Relaxed point defects in AgSbP14 (Pnma)

Each is one defect in a periodic cell, named by the atoms that it adds and removes. Nearby atoms may have rearranged, and its site needn't be the most stable one. Unless it was free, the lattice is the bulk crystal's, which may come from another functional.

One interstitial H atom (Ag4HP56Sb4, charge +1), loosely relaxed in r2SCAN:
65
Lattice="0 9.7686 0 0 0 11.0443 13.2369 0 0" pbc="T T T"
Ag 10.907 7.325 0.035
P 7.698 5.665 0.963
P 7.715 9.021 0.967
H 2.194 9.3 1.138
P 7.841 2.452 1.173
Sb 2.121 6.85 1.301
P 1.894 0.845 1.517
P 1.818 4.309 1.6
P 8.936 7.336 1.624
P 12.94 0.773 1.681
P 12.86 4.127 1.799
P 12.838 7.229 1.79
P 9.024 0.755 1.923
P 9.009 4.159 1.908
P 5.858 5.688 2.313
P 5.866 9 2.308
P 6.015 2.454 2.475
P 12.581 2.398 3.116
P 12.57 8.936 3.133
P 12.432 5.68 3.292
P 2.457 0.766 3.648
P 2.363 4.127 3.739
P 6.204 7.345 3.696
P 6.35 0.752 3.828
P 6.341 4.163 3.826
P 2.373 7.236 3.878
P 8.514 0.49 4.036
P 8.507 4.428 4.026
Sb 8.727 7.32 4.206
P 1.208 2.399 4.42
P 1.157 8.953 4.467
P 1.054 5.66 4.636
Ag 8.947 2.463 5.537
Ag 4.356 7.335 5.482
P 12.184 0.746 6.513
P 12.19 4.122 6.488
P 12.059 7.344 6.718
Sb 4.568 2.502 6.809
P 4.778 5.377 6.999
P 4.765 9.318 6.981
P 10.938 2.442 7.111
P 6.946 5.647 7.191
P 6.931 9.057 7.188
P 7.09 2.466 7.317
P 10.867 5.634 7.417
P 10.848 9.026 7.446
P 0.781 4.108 7.845
P 0.774 0.787 7.876
P 0.632 7.352 8.043
P 7.274 7.356 8.541
P 7.418 0.809 8.707
P 7.442 4.122 8.7
P 4.281 5.649 9.119
P 4.256 9.052 9.098
P 0.393 2.464 9.226
P 4.369 2.482 9.382
P 0.278 5.627 9.364
P 0.266 9.051 9.402
P 11.347 5.367 9.54
P 11.334 9.302 9.568
Sb 11.096 2.461 9.699
P 5.45 7.36 9.844
P 5.57 0.786 10.046
P 5.606 4.148 10.052
Ag 2.362 2.586 10.826

One interstitial H atom (Ag4HP56Sb4, charge -1), relaxed in r2SCAN:
65
Lattice="0 9.7686 0 0 0 11.0443 13.2369 0 0" pbc="T T T"
Ag 10.966 7.323 0.087
H 11.811 2.59 0.425
P 7.671 5.657 0.931
P 7.678 9 0.928
P 7.794 2.444 1.132
Sb 2.023 7.298 1.314
P 1.828 0.476 1.534
P 1.826 4.397 1.549
P 8.919 7.326 1.579
P 12.905 0.707 1.821
P 12.9 4.172 1.84
P 8.987 0.746 1.866
P 8.983 4.143 1.86
P 12.771 7.308 1.947
P 5.831 5.683 2.277
P 5.833 8.98 2.271
P 5.978 2.447 2.444
P 12.614 2.433 3.169
P 12.496 5.681 3.384
P 12.498 8.957 3.364
P 2.408 0.74 3.634
P 2.407 4.135 3.653
P 6.194 7.333 3.664
P 6.317 0.737 3.789
P 6.318 4.159 3.79
P 2.354 7.315 3.891
P 8.48 0.482 3.98
P 8.482 4.413 3.977
Sb 8.723 7.319 4.16
P 1.238 2.434 4.415
P 1.15 5.663 4.644
P 1.149 8.983 4.625
Ag 8.999 2.449 5.449
Ag 4.342 7.324 5.449
P 12.159 0.715 6.475
P 12.158 4.131 6.484
Sb 4.486 2.456 6.808
P 11.972 7.313 6.821
P 10.927 2.422 7.012
P 4.717 5.357 6.97
P 4.724 9.294 6.962
P 6.882 5.615 7.173
P 6.887 9.037 7.173
P 7.029 2.441 7.281
P 10.827 5.578 7.529
P 10.828 9.048 7.532
P 0.752 0.781 7.875
P 0.759 4.087 7.882
P 0.585 7.318 8.087
P 7.212 7.327 8.521
P 7.365 0.797 8.687
P 7.365 4.089 8.681
P 4.2 5.628 9.083
P 4.198 9.03 9.072
P 0.343 2.434 9.231
P 4.253 2.447 9.396
P 0.288 5.595 9.426
P 0.279 9.044 9.423
P 11.364 5.314 9.648
P 11.361 9.326 9.649
P 5.38 7.33 9.811
Sb 10.988 2.483 9.895
P 5.508 0.77 10.017
P 5.513 4.12 10.02
Ag 2.206 2.44 11.008

One interstitial H atom (Ag4HP56Sb4, atomic moments summing to 0.4 μB), loosely relaxed in r2SCAN:
65
Lattice="0 9.7686 0 0 0 11.0443 13.2369 0 0" pbc="T T T"
Ag 10.954 7.323 0.041
P 7.71 5.666 0.978
P 7.721 9.02 0.982
Sb 2.046 6.774 1.071
P 7.855 2.453 1.183
H 2.117 9.251 1.196
P 1.831 0.828 1.545
P 1.77 4.326 1.559
P 8.955 7.338 1.62
P 12.875 0.748 1.711
P 12.809 4.12 1.752
P 12.8 7.262 1.835
P 9.038 0.753 1.928
P 9.028 4.16 1.911
P 5.866 5.688 2.324
P 5.871 8.997 2.323
P 6.028 2.456 2.484
P 12.54 2.411 3.103
P 12.515 8.947 3.219
P 12.41 5.671 3.268
P 2.409 0.784 3.675
P 2.343 4.144 3.698
P 6.209 7.342 3.715
P 6.358 0.752 3.837
P 6.355 4.165 3.833
P 2.359 7.281 3.841
P 8.524 0.492 4.04
P 8.523 4.425 4.029
Sb 8.745 7.319 4.205
P 1.171 2.434 4.41
P 1.147 8.956 4.526
P 1.077 5.695 4.613
Ag 8.976 2.462 5.549
Ag 4.291 7.335 5.486
P 12.179 0.752 6.511
P 12.191 4.11 6.466
P 12.084 7.339 6.729
Sb 4.538 2.511 6.806
P 4.776 5.381 7.003
P 4.754 9.313 6.987
P 10.949 2.447 7.145
P 6.944 5.647 7.193
P 6.919 9.056 7.184
P 7.07 2.469 7.312
P 10.896 5.628 7.426
P 10.874 9.019 7.471
P 0.793 0.781 7.834
P 0.81 4.106 7.785
P 0.676 7.34 8.031
P 7.266 7.358 8.541
P 7.414 0.811 8.698
P 7.438 4.12 8.7
P 4.276 5.646 9.123
P 4.251 9.053 9.103
P 0.453 2.469 9.187
P 0.352 5.601 9.342
P 4.363 2.482 9.395
P 0.318 9.048 9.389
P 11.414 5.361 9.544
P 11.391 9.299 9.584
Sb 11.177 2.504 9.754
P 5.444 7.359 9.847
P 5.573 0.786 10.044
P 5.606 4.148 10.056
Ag 2.354 2.569 10.858
